Relaxed structures from a DFT study of the gas-phase abstraction ReF6 + H → ReF5 + HF

They can include metastable forms and fragments. Learned potentials proposed many of the starting structures.

A free molecule (5 F and 1 Re atoms, triplet), relaxed in ωB97X-D3(BJ):
6
pbc="F F F"
Re 0 0 0
F 0.055 0.721 1.661
F -0.621 -1.686 -0.236
F -1.754 0.68 -0.238
F 1.753 -0.681 0.237
F 0.567 0.966 -1.424

A free molecule (5 F and 1 Re atoms, singlet), relaxed in ωB97X-D3(BJ):
6
pbc="F F F"
Re 0 0 -0.001
F 0.057 0.725 1.659
F -0.621 -1.686 -0.238
F -1.753 0.679 -0.234
F 1.752 -0.681 0.24
F 0.566 0.963 -1.426

The products' complex (6 F, 1 H and 1 Re atoms, triplet), relaxed in ωB97X-D3(BJ):
8
pbc="F F F"
Re -0.075 0.106 0.436
F -1.012 0.546 1.97
F 1.543 0.155 1.326
F -1.554 -0.015 -0.709
F 0.946 -0.432 -1.503
F 0.11 1.874 -0.091
F -0.231 -1.718 0.729
H 0.273 -0.515 -2.158

The products' complex (6 F, 1 H and 1 Re atoms, triplet), relaxed in ωB97X-V:
8
pbc="F F F"
Re -0.072 0.107 0.429
F -1.006 0.554 1.961
F 1.542 0.162 1.321
F -1.549 -0.022 -0.717
F 0.938 -0.434 -1.479
F 0.109 1.871 -0.107
F -0.231 -1.714 0.732
H 0.27 -0.523 -2.141

The reactants' complex (6 F, 1 H and 1 Re atoms, triplet), relaxed in ωB97X-D3(BJ):
8
pbc="F F F"
Re 0.36 -0.493 -0.028
F -0.364 0.231 1.506
F 2.031 -0.338 0.684
F -1.311 -0.648 -0.739
F 1.084 -1.217 -1.561
F 0.445 1.169 -0.776
F 0.275 -2.155 0.721
H -2.52 3.449 0.192
